Relaxed crystal structures

Co8Si31B (Pmm2), no spin, relaxed in r2SCAN:
{"group": "Pmm2", "cell": {"a": 7.409, "b": 7.387, "c": 10.031}, "sites": [["Co", "2g", 0, 0.2437, 0.0014], ["Co", "2h", 0.5, 0.2495, 0], ["Co", "2e", 0.2475, 0, 0.4973], ["Co", "2f", 0.2498, 0.5, 0.4992], ["B", "1a", 0, 0, 0.1285], ["Si", "1b", 0, 0.5, 0.1316], ["Si", "1c", 0.5, 0, 0.1338], ["Si", "1d", 0.5, 0.5, 0.1315], ["Si", "4i", 0.244, 0.2323, 0.1326], ["Si", "1a", 0, 0, 0.3435], ["Si", "1b", 0, 0.5, 0.3652], ["Si", "1c", 0.5, 0, 0.3674], ["Si", "1d", 0.5, 0.5, 0.3652], ["Si", "4i", 0.2483, 0.2499, 0.3656], ["Si", "1a", 0, 0, 0.6318], ["Si", "1b", 0, 0.5, 0.6341], ["Si", "1c", 0.5, 0, 0.6304], ["Si", "1d", 0.5, 0.5, 0.6323], ["Si", "4i", 0.2486, 0.2492, 0.6323], ["Si", "1a", 0, 0, 0.8674], ["Si", "1b", 0, 0.5, 0.8698], ["Si", "1c", 0.5, 0, 0.8648], ["Si", "1d", 0.5, 0.5, 0.8673], ["Si", "4i", 0.2497, 0.2498, 0.8671]]}

CoSi4 (I4/mmm), relaxed in PBEsol:
{"group": "I4/mmm", "cell": {"a": 3.708, "c": 10.064}, "sites": [["Co", "2a", 0, 0, 0], ["Si", "8g", 0, 0.5, 0.1333]]}
